Relaxed surfaces of GaAs (P63mc)

Miller indices refer to the conventional cell with roughly a = 4.0 Å, c = 6.6 Å. A slab's termination, or an adsorbate's site, needn't be the most stable one. Unless it was free, the lattice is the bulk crystal's, which may come from another functional.

A (10-10) slab (10 As and 10 Ga atoms), relaxed in r2SCAN:
20
Lattice="3.9942 0 0 0 6.5864 0 0 0 28.9293" pbc="T T F"
As 1.997 2.552 6.723
Ga 1.997 0.326 7.482
Ga 0 3.155 8.029
As 0 5.685 8.115
As 0 2.438 10.402
Ga 0 6.561 10.457
Ga 1.997 3.244 11.564
As 1.997 5.713 11.594
As 1.997 2.429 13.88
Ga 1.997 6.554 13.9
Ga 0 3.261 15.03
As 0 5.722 15.049
As 0 2.419 17.336
Ga 0 6.537 17.365
Ga 1.997 3.268 18.472
As 1.997 5.731 18.528
As 1.997 2.391 20.814
Ga 1.997 6.448 20.9
Ga 0 3.619 21.448
As 0 5.846 22.206

A (11-20) slab (14 As and 14 Ga atoms), relaxed in r2SCAN:
28
Lattice="6.5864 0 0 0 6.9181 0 0 0 25.9226" pbc="T T F"
As 5.768 2.196 6.774
As 2.475 4.722 6.774
Ga 3.508 2.661 7.429
Ga 0.215 4.257 7.429
Ga 6.527 1.198 8.891
Ga 3.234 5.72 8.891
As 2.417 1.131 8.963
As 5.71 5.787 8.963
Ga 3.25 2.303 10.975
As 5.718 2.301 10.95
As 2.425 4.617 10.95
Ga 6.543 4.616 10.975
As 2.418 1.143 12.961
Ga 6.541 1.166 12.961
Ga 3.248 5.753 12.961
As 5.711 5.775 12.961
Ga 3.25 2.303 14.947
Ga 6.543 4.616 14.947
As 5.718 2.301 14.972
As 2.425 4.617 14.972
As 2.417 1.131 16.959
Ga 6.527 1.198 17.032
Ga 3.234 5.72 17.032
As 5.71 5.787 16.959
Ga 3.508 2.661 18.494
Ga 0.215 4.257 18.494
As 5.768 2.196 19.149
As 2.475 4.722 19.149

A (21-30) slab (16 As and 16 Ga atoms), relaxed in r2SCAN:
32
Lattice="6.5864 0 0 0 10.5676 0 0 0 23.5276" pbc="T T F"
As 2.473 8.395 6.767
As 5.753 5.91 7.258
Ga 0.228 8.042 7.508
Ga 3.493 6.499 7.811
As 2.509 1.583 8.013
Ga 3.142 9.864 8.64
Ga 0.275 1.34 8.742
As 5.657 9.813 8.709
Ga 6.519 5.32 9.519
As 2.409 5.242 9.583
Ga 3.21 2.92 9.931
As 5.69 3.038 10
Ga 6.511 9.046 10.934
As 2.399 9.05 10.867
Ga 3.23 6.776 11.331
As 5.703 6.767 11.35
As 2.409 2.291 12.178
Ga 6.524 2.282 12.196
Ga 3.218 0.012 12.594
As 5.692 0.008 12.661
As 2.397 6.02 13.527
Ga 6.503 6.138 13.597
As 5.702 3.816 13.944
Ga 3.226 3.738 14.008
Ga 3.569 7.718 14.786
As 2.364 9.813 14.819
Ga 6.435 9.762 14.887
As 5.802 7.475 15.515
Ga 0.2 2.559 15.717
Ga 3.521 1.016 16.019
As 2.46 3.148 16.27
As 5.766 0.663 16.76

A (10-13) slab (28 As and 28 Ga atoms), relaxed in r2SCAN with the first 24 atoms held:
56
Lattice="7.9884 0 0 1.9971 12.2909 0 0 0 25.5962" pbc="T T F"
Ga 1.997 6.268 10.677
Ga 5.991 6.268 10.677
As 3.994 10.508 10.903
As 7.988 10.508 10.903
Ga 1.997 11.927 10.986
Ga 5.991 11.927 10.986
As 1.997 3.876 11.212
As 5.991 3.876 11.212
Ga 3.994 3.347 12.531
Ga 7.988 3.347 12.531
As 1.997 7.587 12.756
As 5.991 7.587 12.756
Ga 3.994 9.006 12.84
Ga 7.988 9.006 12.84
As 3.994 0.955 13.065
As 7.988 0.955 13.065
Ga 1.997 0.427 14.384
Ga 5.991 0.427 14.384
As 3.994 4.667 14.61
As 7.988 4.667 14.61
Ga 1.997 6.086 14.693
Ga 5.991 6.086 14.693
As 3.994 10.326 14.919
As 7.988 10.326 14.919
As 2.01 3.94 6.966
As 5.978 3.923 6.987
As 2.022 9.503 7.274
As 5.966 9.502 7.274
Ga 6.749 11.715 7.536
Ga 9.228 11.716 7.536
Ga 7.983 5.05 7.716
Ga 3.999 5.087 7.753
Ga 7.988 9.182 8.69
Ga 3.995 9.319 8.7
Ga 1.998 2.602 9.034
As 3.991 1.166 9.057
As 7.992 1.167 9.057
Ga 5.991 2.6 9.089
As 7.988 6.81 9.393
As 3.995 6.87 9.392
Ga 1.997 9.863 16.332
Ga 5.991 9.981 16.295
As 5.992 1.732 16.419
As 1.996 1.888 16.513
Ga 4.081 3.227 16.624
Ga 7.901 3.228 16.622
As 5.99 7.551 16.709
As 1.997 7.335 16.877
Ga 4.118 6.395 17.675
Ga 7.864 6.395 17.673
Ga 7.994 12.146 17.929
Ga 3.991 12.221 17.921
As 2.017 10.961 18.556
As 5.973 10.979 18.558
As 4.727 4.362 18.774
As 7.255 4.362 18.773
